Relaxed structures from a DFT study of Hf(NMe2)4 adsorbed on a free monolayer of WS2

They can include metastable forms and reference structures, such as a clean host or a free molecule. Learned potentials proposed many of the starting structures, and made any amorphous part.

A slab (C8H24HfN4S32W16), relaxed in r2SCAN+rVV10 with the first atom held:
85
Lattice="12.6823 0 0 -6.3411 10.9832 0 0 0 27" pbc="T T F"
S 1.585 0.915 5
S 4.752 0.913 5.001
S 7.923 0.913 4.997
S 11.095 0.915 4.997
S 0.001 3.658 4.997
S 3.169 3.659 5.002
S 6.336 3.657 4.997
S 9.51 3.657 4.991
S -1.587 6.406 4.99
S 1.584 6.404 4.998
S 4.753 6.404 4.998
S 7.922 6.405 4.99
S 3.168 9.15 4.997
S -3.173 9.154 4.996
S -0.004 9.15 4.998
S 6.339 9.152 4.996
W -0.002 1.829 6.561
W 3.169 1.829 6.564
W 6.338 1.828 6.561
W 9.509 1.83 6.558
W -1.588 4.575 6.553
W 1.584 4.574 6.562
W 4.755 4.574 6.563
W 7.925 4.574 6.553
W -3.175 7.319 6.552
W -0.004 7.319 6.559
W 3.169 7.32 6.56
W 6.34 7.32 6.557
W -4.758 10.066 6.56
W -1.588 10.065 6.561
W 1.583 10.065 6.559
W 4.753 10.066 6.558
S 1.582 0.913 8.125
S 4.755 0.912 8.126
S 7.923 0.911 8.12
S 11.094 0.914 8.121
S -0.006 3.662 8.123
S 3.169 3.66 8.127
S 6.344 3.66 8.124
S 9.511 3.666 8.117
S -1.597 6.404 8.115
S 1.583 6.406 8.122
S 4.756 6.407 8.124
S 7.929 6.399 8.115
S -3.174 9.145 8.123
S -0.003 9.149 8.123
S 3.169 9.151 8.122
S 6.338 9.152 8.119
H 9.498 1.894 10.408
H 6.542 7.377 10.408
H -0.126 7.238 10.467
H -0.269 5.511 10.808
H -4.576 8.037 10.903
H 8.067 2.773 10.958
H -0.932 2.678 11.144
H 5.936 5.053 11.138
C 7.256 7.439 11.243
C 9.047 2.405 11.272
C -0.374 6.505 11.251
H -1.792 8.806 11.472
N 9.881 3.486 11.737
N 7.684 6.131 11.67
N -1.708 6.708 11.76
C -1.457 3.037 12.043
C 6.56 5.283 12.016
H 0.389 6.613 12.038
H 8.896 1.641 12.05
H 6.747 7.989 12.052
Hf 9.485 5.406 12.264
C -1.877 8.054 12.273
H 6.904 4.327 12.432
H -0.855 3.853 12.465
H -2.867 8.18 12.728
H 11.227 2.217 12.778
H 5.913 5.75 12.773
H -1.131 8.3 13.043
N 9.303 5.418 14.303
H 8.087 7.133 14.321
H 10.433 3.686 14.672
C 8.589 6.454 15.017
C 9.909 4.475 15.215
H 7.815 6.03 15.675
H -3.426 7.056 15.653
H 9.155 3.989 15.855
H -2.047 4.959 15.887

A slab (C8H24HfN4S32W16), relaxed in r2SCAN+rVV10 with the first atom held:
85
Lattice="12.6823 0 0 -6.3411 10.9832 0 0 0 27" pbc="T T F"
S 1.585 0.915 5
S 4.758 0.915 5.005
S 7.927 0.915 5.008
S 11.095 0.914 5.006
S -0.002 3.662 5
S 3.171 3.663 4.998
S 6.342 3.661 5.005
S 9.513 3.661 5.005
S -1.585 6.409 5.006
S 1.585 6.411 5.006
S 4.755 6.408 5.007
S 7.926 6.409 5.005
S -3.171 9.155 5.006
S 0.001 9.155 5.009
S 3.17 9.153 5.01
S 6.34 9.153 5.006
W 0.001 1.832 6.563
W 3.171 1.833 6.561
W 6.342 1.831 6.568
W 9.512 1.831 6.569
W -1.584 4.577 6.567
W 1.584 4.576 6.562
W 4.755 4.576 6.566
W 7.927 4.578 6.566
W -3.172 7.324 6.567
W 0 7.324 6.569
W 3.17 7.322 6.571
W 6.341 7.322 6.568
W -4.756 10.071 6.568
W -1.586 10.07 6.57
W 1.585 10.069 6.572
W 4.756 10.068 6.57
S 1.589 0.924 8.124
S 4.752 0.919 8.131
S 7.927 0.917 8.133
S 11.101 0.918 8.131
S 0.005 3.658 8.126
S 3.163 3.661 8.123
S 6.343 3.662 8.127
S 9.513 3.663 8.13
S -1.587 6.409 8.129
S 1.584 6.402 8.132
S 4.756 6.404 8.132
S 7.926 6.407 8.131
S -3.172 9.155 8.132
S -0.002 9.153 8.134
S 3.171 9.152 8.134
S 6.341 9.152 8.13
H 4.71 4.278 10.428
H -1.514 4.552 10.412
H -4.8 10.178 10.463
H 0.127 0.203 10.78
H 4.477 2.598 10.927
H -0.03 5.328 10.972
H 10.694 2.207 11.12
H 3.016 5.986 11.141
C -5.317 10.762 11.24
C 4.397 3.635 11.264
C -0.847 4.671 11.278
H -2.624 10.785 11.52
N -0.343 3.398 11.733
N 3.053 3.937 11.688
N 1.874 0.814 11.773
C -1.417 2.467 12.025
C 2.895 5.339 12.023
H -5.634 10.046 12.016
H 5.128 3.794 12.074
H -1.428 5.184 12.061
C 3.103 0.263 12.31
Hf 1.507 2.758 12.274
H 11.658 1.529 12.439
H 1.898 5.532 12.438
H 3.715 1.044 12.778
H 10.556 2.876 12.76
H 3.627 5.663 12.779
H -3.429 10.479 13.076
N 1.599 2.902 14.312
H 3.693 3.079 14.35
H -0.47 2.793 14.663
C 2.847 2.992 15.038
C 0.471 2.846 15.215
H 3.021 2.11 15.675
H 2.869 3.873 15.698
H 0.518 1.97 15.881
H 0.423 3.737 15.861

A slab (C8H24HfN4S32W16), relaxed in r2SCAN+rVV10 with the first atom held:
85
Lattice="12.6823 0 0 -6.3411 10.9832 0 0 0 27" pbc="T T F"
S 1.585 0.915 5
S 4.755 0.915 5.003
S 7.924 0.914 5.004
S 11.097 0.914 4.999
S -0.002 3.66 5.002
S 3.17 3.659 5
S 6.34 3.658 5.004
S 9.512 3.66 5.004
S -1.586 6.405 5.004
S 1.584 6.407 5.002
S 4.755 6.406 5.004
S 7.924 6.405 5.003
S 3.168 9.15 5.002
S 6.341 9.149 5.001
S -3.173 9.152 4.998
S 0 9.15 5.002
W 0.002 1.828 6.563
W 3.167 1.828 6.565
W 6.34 1.829 6.568
W 9.512 1.829 6.564
W -1.586 4.575 6.567
W 1.584 4.575 6.562
W 4.754 4.574 6.564
W 7.925 4.575 6.565
W -3.172 7.322 6.562
W -0.001 7.321 6.566
W 3.169 7.32 6.566
W 6.341 7.321 6.567
W -4.757 10.069 6.563
W -1.586 10.066 6.562
W 1.585 10.066 6.566
W 4.755 10.065 6.56
S 1.584 0.913 8.132
S 4.751 0.909 8.128
S 7.928 0.914 8.13
S 11.1 0.909 8.118
S 0.004 3.658 8.128
S 3.164 3.659 8.122
S 6.34 3.66 8.129
S 9.511 3.659 8.128
S -1.588 6.408 8.129
S 1.584 6.404 8.128
S 4.754 6.403 8.13
S 7.927 6.406 8.128
S -3.172 9.155 8.12
S -0.003 9.152 8.128
S 3.171 9.152 8.127
S 6.34 9.156 8.127
H 10.501 1.982 10.563
H 4.44 3.679 10.585
H -3.802 8.06 10.607
H -1.907 9.602 10.668
H 4.664 10.496 10.712
H 2.068 4.486 10.807
H 4.789 1.978 10.87
H -0.898 3.127 10.95
H 7.258 8.648 10.957
C 4.209 2.825 11.239
N -3.898 10.074 11.233
N -0.407 1.112 11.309
C 11.318 2.194 11.267
N 2.795 2.537 11.25
C -4.384 8.713 11.276
H 4.256 0.134 11.546
C -2.467 10.092 11.48
Hf 1.593 0.92 11.639
C 2.043 3.728 11.607
C 5.268 10.831 11.569
H 0.986 3.493 11.787
H 5.995 10.037 11.784
H 4.579 3.089 12.243
H 10.853 2.356 12.252
H -4.303 8.283 12.288
H -2.203 9.58 12.419
H 4.602 10.895 12.442
H 2.426 4.193 12.528
H 3.66 0.895 13.737
N 1.555 0.983 13.678
H -0.507 1.15 14.01
C 2.8 0.936 14.414
C 0.426 1.082 14.571
H 2.93 1.826 15.049
H 2.86 0.056 15.072
H 0.354 0.212 15.243
H 0.496 1.974 15.214
